Relaxed structures: amorphous Al67Zr27Nb6 oxide

A learned potential made each cell by melting and quenching, and DFT then relaxed it at 0 K.

A cell of the glass, with its volume free (Al24Nb2O61Zr10), relaxed in r2SCAN+rVV10:
97
Lattice="10.2566 0 0 0 10.2566 0 0 0 10.2566" pbc="T T T"
O 6.799 2.263 0.228
O 2.031 4.467 0.326
Al 8.437 7.477 0.282
Al 2.43 8.844 0.285
O 2.77 0.364 0.649
O 4.768 5.157 0.581
O 1.082 7.75 0.669
Nb 1.849 2.586 0.98
Al 8.393 4.72 1.014
O 9.453 6.172 1.213
O 5.728 9.794 1.21
O 0.184 1.576 1.592
O 6.94 5.507 1.559
Al 9.709 10.102 1.569
O 8.753 8.51 1.671
O 8.15 0.693 1.837
O 3.122 8.583 1.989
Al 6.901 2.121 2.085
O 8.344 3.234 2.096
O 3.286 2.172 2.18
Al 5.426 4.955 2.183
Zr 4.116 0.106 2.29
Al 0.172 7.476 2.337
O 0.955 3.639 2.434
O 5.508 3.308 2.761
O 1.542 6.262 2.784
O 0.482 9.344 2.808
Zr 7.059 9.226 2.915
Al 3.06 7.15 2.982
Al 9.813 2.752 3.057
O 4.544 6.153 3.165
O 6.247 0.958 3.259
O 5.044 8.966 3.628
Al 3.932 2.856 3.749
O 7.175 7.224 3.682
Al 1.293 4.803 3.854
O 9.779 7.363 4.055
O 4.023 1.038 4.271
O 9.765 1.475 4.308
O 2.771 3.982 4.284
O 9.709 4.257 4.301
Al 5.681 6.675 4.438
O 2.717 7.811 4.549
Zr 10.139 9.491 4.766
O 8.035 9.552 4.759
Al 5.828 1.358 4.924
Zr 8.492 6.032 4.92
O 6.46 5.179 5.032
O 1.897 10.205 5.235
O 4.925 2.941 5.419
Zr 3.9 9.33 5.394
O 7.256 2.29 5.465
O 1.294 5.699 5.617
O 5.327 7.706 5.766
Al 1.807 7.337 5.98
O 5.677 0.044 6.068
Zr 9.158 2.348 6.097
Al 6.508 3.791 6.163
O 0.934 2.868 6.294
Al 1.557 1.208 6.382
O 7.98 7.22 6.419
O 0.384 8.269 6.434
O 8.21 4.342 6.679
Nb 6.909 8.771 6.666
O 10.175 0.578 6.764
Al 1.389 4.462 6.836
Al 4.044 2.789 6.931
O 3.088 8.094 6.953
O 3.071 1.352 7.291
O 3.042 4.143 7.335
O 5.609 3.095 7.802
O 8.096 9.636 7.774
O 0.207 4.965 8.058
O 5.672 8.494 8.089
O 8.742 2.456 8.245
Al 4.075 7.462 8.243
Zr 10.136 9.211 8.251
Al 8.816 4.298 8.4
O 5.063 5.99 8.526
O 2.42 6.355 8.811
O 1.803 9.624 8.865
O 4.862 0.464 9.137
Al 2.911 0.893 9.127
O 9.506 7.458 9.129
Al 5.489 2.082 9.322
Zr 3.6 4.703 9.265
O 1.341 1.994 9.517
O 7.682 5.175 9.478
O 3.806 2.647 9.696
O 3.946 8.237 9.835
Al 5.507 9.118 9.807
Zr 0.726 5.943 9.869
Al 6.172 5.985 9.988
O 9.595 10.242 10.01
Zr 8.966 1.912 10.19
O 9.614 3.904 10.198
O 6.718 7.682 10.243

A cell of the glass, with its volume free (Al26Nb2O64Zr10), relaxed in r2SCAN+rVV10:
102
Lattice="10.6678 0 0 0 10.6678 0 0 0 10.6678" pbc="T T T"
O 4.773 4.285 0.117
Nb 3.664 9.574 0.136
Al 8.135 1.412 0.206
O 4.667 0.574 0.323
O 9.597 5.719 0.256
O 8.133 8.182 0.293
O 9.117 10.609 0.365
O 6.022 6.516 0.472
Al 6.321 8.262 0.545
O 9.305 2.677 0.592
Al 8.586 4.378 0.912
O 0.03 8.556 0.888
Al 10.377 6.837 1.314
O 4.411 8.58 1.368
O 1.254 6.017 1.461
O 7.098 1.584 1.585
Al 5.411 5.189 1.601
O 2.317 10.496 1.595
O 3.746 5.984 1.653
O 6.728 9.572 1.746
O 7.016 4.443 1.773
O 0.834 2.231 1.975
O 3.808 2.302 1.964
Zr 8.756 9.273 2.041
Al 1.059 9.35 2.115
Zr 5.483 0.513 2.332
Al 2.332 1.455 2.404
O 9.315 4.172 2.593
O 9.575 7.329 2.819
O 2.075 8.235 3.026
O 10.452 10.113 3.038
Al 10.311 2.865 3.138
Zr 2.367 6.11 3.121
Zr 7.381 3.132 3.306
O 5.061 4.633 3.383
O 5.674 2.012 3.674
O 6.312 7.199 3.728
O 4.658 9.948 3.652
O 8.999 1.851 3.878
Al 4.122 3.02 3.938
O 2.624 4.237 3.982
O 8.242 9.418 4.029
O 2.818 1.604 4.101
Al 3.475 8.787 4.054
Al 5.242 6.076 4.413
O 0.722 5.954 4.538
Al 10.028 7.058 4.513
O 3.696 7.046 4.574
Al 7.321 8.116 4.744
Al 9.755 10.151 4.781
O 0.157 3.203 4.858
O 7.265 3.998 5.018
Al 1.337 4.402 5.229
O 0.396 0.675 5.346
O 2.528 9.647 5.292
Al 2.111 0.709 5.375
O 10.548 8.59 5.371
O 8.552 6.994 5.461
Al 9.673 1.938 5.596
O 4.682 2.873 5.837
O 5.187 5.556 6.09
O 8.883 0.276 6.156
Al 6.04 3.99 6.216
O 6.867 8.657 6.348
Al 1.357 8.82 6.282
O 2.23 4.644 6.677
O 2.563 1.263 6.99
Zr 3.394 6.166 6.999
O 8.98 2.539 7.079
O 1.697 7.32 7.086
Al 4.298 1.743 7.15
O 4.28 8.192 7.261
O 5.17 0.196 7.372
Zr 8.5 7.574 7.484
O 6.721 4.081 7.798
Nb 5.702 9.134 7.791
Al 8.795 0.771 7.876
O 9.169 5.79 7.926
O 1.346 9.6 7.856
Al 1.495 0.593 8.28
O 6.769 7.152 8.45
Al 8.304 3.421 8.471
O 8.163 9.724 8.468
O 4.495 2.584 8.632
O 10.509 1.017 8.745
Al 1.208 7.942 8.759
O 3.998 5.851 8.881
O 10.092 8.12 8.871
O 10.255 3.721 9.115
O 7.879 1.715 9.157
Zr 6.118 5.406 9.328
Al 10.227 5.474 9.265
O 1.17 6.2 9.383
O 2.215 1.12 9.812
O 5.402 9.032 9.778
Al 9.122 9.21 9.9
O 7.733 4.349 9.96
O 2.467 8.385 9.969
Zr 0.404 2.388 10.331
Zr 3.866 2.436 10.424
O 2.105 3.666 10.486
Zr 2.76 5.562 10.56

A cell of the glass, with its volume free (Al25Nb3O65Zr10), relaxed in r2SCAN+rVV10:
103
Lattice="10.6121 0 0 0 10.6121 0 0 0 10.6121" pbc="T T T"
Al 10.219 0.87 0.038
O 2.052 7.416 0.033
O 2.832 3.176 0.261
Zr 6.53 5.72 0.267
O 6.893 10.278 0.332
O 0.758 9.983 0.571
O 7.244 7.636 0.742
O 4.296 9.089 0.719
O 0.603 2.161 0.809
Nb 7.48 1.539 0.913
O 5.26 4.234 0.856
Zr 0.932 5.74 0.864
O 10.21 7.334 0.93
O 4.729 1.127 0.974
O 8.273 5.453 1.278
Al 3.349 7.583 1.348
O 9.154 0.63 1.452
O 2.721 5.815 1.772
Zr 6.221 9.055 1.817
Al 8.685 7.178 1.852
O 7.473 2.939 2.138
O 5.037 7.01 2.104
O 0.249 4.333 2.194
Al 1.371 9.974 2.231
O 2.2 0.906 2.477
Al 3.921 0.851 2.524
Al 1.005 2.488 2.495
O 2.208 8.408 2.522
O 7.162 0.449 2.791
Zr 8.855 4.241 2.81
O 8.083 8.584 2.857
Al 9.178 0.521 3.19
Al 2.471 5.077 3.325
O 0.058 10.146 3.336
O 4.826 10.128 3.339
O 9.212 6.308 3.397
O 2.238 3.333 3.501
O 4.677 1.988 3.649
O 10.072 2.212 3.556
Al 5.411 6.136 3.729
O 6.728 4.958 4.004
Al 6.056 0.911 4.117
O 4.08 4.936 4.055
O 1.326 6.133 4.063
Al 1.875 7.88 4.25
Al 3.749 3.203 4.477
O 5.962 7.729 4.463
Zr 7.726 8.635 4.832
O 2.328 9.598 4.768
O 8.836 0.002 4.86
O 8.995 4.137 4.897
O 6.936 2.105 5.089
O 3.375 7.358 5.062
O 0.304 8.055 5.136
Zr 10.163 6.13 5.177
Al 7.239 3.854 5.296
Zr 4.317 9.313 5.341
O 6.456 10.214 5.422
Al 10.269 2.752 5.455
Zr 0.424 10.16 5.468
O 0.963 1.535 5.775
O 0.54 4.288 5.998
O 8.529 7.291 6.031
Al 7.831 0.867 6.149
O 3.507 2.947 6.16
O 4.009 0.319 6.363
O 9.07 2.084 6.608
Al 3.744 6.668 6.624
O 4.844 5.324 6.753
O 9.593 9.664 6.949
O 7.07 4.029 7.02
O 4.692 8.086 7.072
O 1.47 10.13 7.338
Zr 2.565 1.229 7.36
Al 3.478 4.17 7.417
O 2.475 5.707 7.423
O 10.291 6.409 7.428
Al 9.3 7.989 7.629
O 7.335 0.822 7.857
Nb 0.592 4.823 7.866
Al 5.996 4.967 8.09
O 2.052 3.225 8.201
O 9.774 3.815 8.293
O 7.651 8.417 8.311
Al 5.875 8.1 8.365
Al 10.586 10.235 8.374
Zr 8.046 2.745 8.463
O 4.665 3.829 8.721
O 10.571 8.458 8.897
O 5.609 9.679 9.011
O 0.669 1.219 9.107
O 5.686 6.513 9.098
Al 7.456 10.105 9.091
O 3.66 1.088 9.223
O 7.228 4.574 9.405
O 9.179 10.479 9.505
Al 1.384 2.746 9.905
O 0.899 4.629 9.879
O 6.422 2.095 9.96
Al 4.564 10.477 10.168
O 8.843 2.264 10.338
Nb 4.565 2.878 10.411
Al 0.59 8.396 10.486

A cell of the glass, with its volume free (Al24Nb2O61Zr10), relaxed in r2SCAN+rVV10:
97
Lattice="10.1763 0 0 0 10.1763 0 0 0 10.1763" pbc="T T T"
Al 3.891 9.045 0.064
Al 8.79 2.067 0.253
Zr 8.305 7.265 0.282
O 6.125 7.435 0.403
Zr 2.54 1.678 0.724
O 4.969 5.185 0.653
Zr 0.508 4.851 0.807
O 1.359 6.695 0.925
O 7.526 0.849 0.963
O 2.402 3.714 0.977
O 0.148 1.294 1.063
O 4.512 0.352 1.217
Zr 7.166 4.39 1.395
O 8.823 5.638 1.473
Al 9.723 9.735 1.586
O 3.853 8.286 1.705
Al 3.805 4.41 1.781
Al 5.14 6.849 1.82
O 8.58 2.883 1.982
O 1.288 9.152 2.067
Al 2.238 7.543 2.18
O 8.621 8.339 2.231
O 6.042 2.885 2.418
O 3.448 6.066 2.424
O 1.949 1.585 2.698
Al 0.127 2.241 2.667
O 0.57 4.034 2.665
Al 4.907 9.569 2.744
Al 7.418 1.642 2.769
O 6.248 5.661 2.754
O 9.068 0.536 3.18
O 5.783 8 3.219
O 6.43 0.206 3.345
Al 2.001 10.157 3.356
O 3.965 4.008 3.543
O 2.002 7.297 3.931
Zr 7.712 8.923 3.927
O 3.642 9.928 3.958
Al 5.469 3.199 4.146
Al 3.106 5.592 4.156
Al 5.984 6.397 4.347
Al 0.242 4.176 4.443
O 0.054 2.399 4.481
O 7.321 2.552 4.564
O 8.937 4.969 4.724
O 0.931 9.844 4.68
O 1.693 4.964 5.004
Al 9.863 0.829 5.127
O 4.365 6.404 5.143
O 5.003 1.806 5.173
O 7.209 7.324 5.208
O 6.063 4.669 5.315
Al 4.074 0.287 5.65
O 8.338 0.055 5.674
Al 7.807 4.091 5.677
Zr 1.364 8.023 5.667
O 9.614 7.859 6.041
Zr 6.713 1.321 6.295
O 5.56 9.644 6.25
O 2.861 9.278 6.497
Al 8.254 6.906 6.602
Al 4.927 5.526 6.673
O 3.192 1.404 6.846
O 3.474 4.451 6.785
Al 1.747 4.855 6.827
O 0.378 0.822 6.905
O 0.454 3.722 6.921
O 1.834 6.613 7.028
O 7.774 2.919 7.085
O 7.896 5.306 7.112
Nb 1.99 0.25 7.83
O 5.34 6.977 7.753
Al 6.018 8.735 7.754
O 5.472 1.911 7.889
O 7.732 7.979 7.983
Zr 3.869 2.981 8.126
O 0.943 8.751 8.089
Zr 9.078 9.663 8.076
O 7.171 0.195 8.163
O 5.478 4.543 8.188
Al 0.18 2.676 8.256
Al 7.302 4.141 8.38
O 1.862 2.152 8.816
O 9.334 1.33 8.878
O 1.877 5.058 8.904
Nb 1.559 6.91 8.99
O 5.108 9.495 9.084
Al 5.601 6.077 9.339
O 9.844 6.544 9.302
O 3.242 7.561 9.476
O 9.767 3.562 9.729
O 7.299 5.477 9.66
O 2.54 10.122 9.693
Zr 5.963 1.114 9.822
O 7.207 2.975 9.824
O 4.293 2.433 10.06
O 9.265 9.094 10.088

A cell of the glass, with its volume free (Al24Nb2O61Zr10), relaxed in r2SCAN+rVV10:
97
Lattice="10.2375 0 0 0 10.2375 0 0 0 10.2375" pbc="T T T"
Al 5.926 3.331 0.137
Zr 9.068 4.844 0.129
Al 2.089 0.194 0.339
O 7.303 7.172 0.331
Al 3.08 3.265 0.359
O 0.417 0.791 0.514
O 8.038 0.094 0.578
Al 5.417 7.138 0.603
O 2.303 4.748 0.83
O 3.541 6.938 0.811
O 5.105 8.912 0.836
O 5.878 1.706 0.945
O 7.206 4.235 0.94
O 2.44 1.833 1.16
O 9.745 8.54 1.323
O 2.279 9.252 1.647
Al 8.299 7.596 1.707
O 4.41 3.658 1.759
Al 0.693 1.885 1.938
O 10.155 3.495 1.889
O 5.533 6.001 1.936
O 8.735 5.886 2.126
Al 3.968 9.002 2.189
Al 0.983 8.262 2.27
Al 7.904 0.1 2.359
O 1.417 6.593 2.446
Al 6.97 5.123 2.534
Zr 3.498 5.666 2.5
O 9.391 0.936 2.879
Zr 5.211 2.165 2.859
O 7.486 8.672 2.876
O 4.184 0.354 2.965
Zr 0.23 4.991 3.192
O 6.945 1.152 3.428
O 3.879 7.754 3.434
O 1.482 1.289 3.582
O 6.604 3.705 3.687
O 2.045 4.34 3.682
O 0.675 8.826 3.927
O 7.043 6.268 3.983
Al 0.185 0.267 4.144
Al 3.039 0.794 4.247
O 4.333 5.002 4.344
O 9.341 3.839 4.521
O 3.862 2.325 4.577
Zr 8.117 2.241 4.747
Al 3.129 3.88 4.946
O 10.104 6.226 4.861
Nb 6.933 7.98 4.944
O 5.569 9.362 5.071
Al 3.959 8.179 5.227
O 8.695 8.595 5.214
Al 0.706 7.706 5.327
O 2.875 9.709 5.363
O 9.54 0.888 5.508
Zr 5.993 5.1 5.47
O 5.26 6.995 5.761
O 2.421 7.159 5.766
O 7.508 3.586 6.232
Zr 9.193 5.023 6.345
O 7.574 6.353 6.403
O 7.134 1.082 6.461
O 2.743 4.292 6.637
O 0.49 8.664 6.838
Zr 8.758 9.787 6.928
Al 5.642 10.196 6.883
O 10.192 3.327 6.966
O 5.248 4.053 7.049
Al 2.181 5.944 7.05
O 6.979 8.725 6.96
O 1.651 1.11 7.2
O 4.769 1.65 7.261
Al 6.376 2.6 7.315
O 0.398 6.095 7.32
O 4.289 9.038 7.346
Zr 2.328 9.588 7.519
Al 3.807 3.153 7.829
Nb 0.487 2.255 8.308
Zr 7.251 7.157 8.405
O 9.418 0.707 8.492
O 8.279 5.376 8.584
O 2.382 6.838 8.553
Al 0.397 7.492 8.559
O 8.944 8.347 8.697
O 6.123 10.094 8.765
O 2.262 2.899 8.897
O 6.899 2.517 9.021
O 5.336 7.32 9.045
Al 4.74 9.078 9.215
O 1.033 9.066 9.322
O 3.309 10.135 9.362
O 4.46 3.62 9.473
O 9.836 3.232 9.624
Al 6.828 0.947 9.887
O 0.316 6.355 10.022
Al 9.632 9.738 10.016
Al 2.12 6.262 10.227

A cell of the glass, with its volume free (Al26Nb2O64Zr10), relaxed in r2SCAN+rVV10:
102
Lattice="10.5663 0 0 0 10.5663 0 0 0 10.5663" pbc="T T T"
O 7.136 7.825 0.05
Zr 2.787 10.357 0.05
O 0.998 4.509 0.107
Nb 9.094 0.544 0.408
O 8.357 3.729 0.379
O 0.777 10.511 0.458
Al 2.577 5.406 0.647
O 4.493 9.043 0.565
O 7.313 1.345 0.663
O 2.839 1.999 0.961
Al 6.755 3.068 1.002
O 9.316 9.236 1.042
O 6.177 4.89 1.05
Zr 9.432 5.235 1.449
O 2.692 6.954 1.488
Al 7.018 7.602 1.832
O 3.399 4.47 1.991
O 8.499 6.798 2.102
O 2.58 9.822 2.101
O 9.721 1.059 2.184
O 0.586 5.687 2.375
O 6.627 9.195 2.444
Zr 0.515 9.866 2.381
Al 2.782 2.91 2.48
O 5.511 6.909 2.5
O 5.914 2.902 2.553
Zr 4.39 8.859 2.611
O 9.467 3.838 2.979
Nb 5.549 4.987 2.999
Al 1.937 6.788 3.088
O 1.199 2.972 3.342
Al 10.084 2.248 3.413
O 0.72 8.093 3.403
Al 5.537 1.642 3.793
O 3.703 2.204 3.81
Al 0.493 4.593 3.769
O 7.197 5.04 3.793
Al 7.462 9.813 3.85
O 4.633 10.545 3.814
O 3.31 7.753 3.972
O 9.216 9.608 4.008
O 1.032 0.32 4.161
O 7.139 0.899 4.189
O 4.47 4.793 4.502
O 1.714 5.68 4.539
Al 10.134 8.292 4.694
Zr 2.847 0.755 5.016
O 9.522 1.824 4.996
O 9.002 7.044 5.079
O 6.618 8.812 5.091
Al 8.408 5.187 5.184
O 5.857 2.585 5.317
O 10.16 4.748 5.315
Al 10.426 0.41 5.708
Al 4.474 3.539 5.734
Al 3.355 7.894 5.678
Al 7.589 7.623 5.937
Zr 7.687 1.851 6.085
O 7.02 6.056 6.15
O 0.283 9.109 6.139
O 3.511 9.642 6.055
Al 0.946 5.587 6.204
O 3.467 2.248 6.376
O 7.912 3.851 6.356
O 1.215 1.281 6.494
O 2.165 7.044 6.634
O 9.011 0.281 6.836
O 4.603 7.398 6.843
Zr 5.503 9.369 6.848
O 6.216 0.635 7.119
O 2.022 4.438 7.101
O 4.883 4.477 7.234
Al 6.632 4.781 7.205
Al 2.017 2.642 7.262
O 7.493 8.488 7.425
O 10.542 6.39 7.539
Zr 0.979 8.259 7.945
Zr 3.502 5.951 8.016
Al 8.616 9.659 8.015
O 7.576 2.299 8.356
O 10.06 4.026 8.734
O 5.511 9.464 8.818
O 7.051 4.877 8.894
O 9.796 8.709 8.93
O 2.077 2.489 9.013
O 2.272 9.289 8.992
Al 0.266 5.625 9.143
Zr 6.232 0.996 9.232
Al 8.371 3.651 9.157
O 1.896 6.48 9.22
O 4.967 6.577 9.418
O 7.973 10.36 9.482
O 4.165 0.996 9.564
Al 0.599 3.034 9.773
O 9.967 1.789 9.941
O 3.676 4.544 9.881
Al 5.552 4.907 9.974
Al 5.51 8.168 9.963
Al 3.663 2.663 10.073
O 5.561 2.951 10.141
O 9.699 6.416 10.266
Al 8.935 7.992 10.381
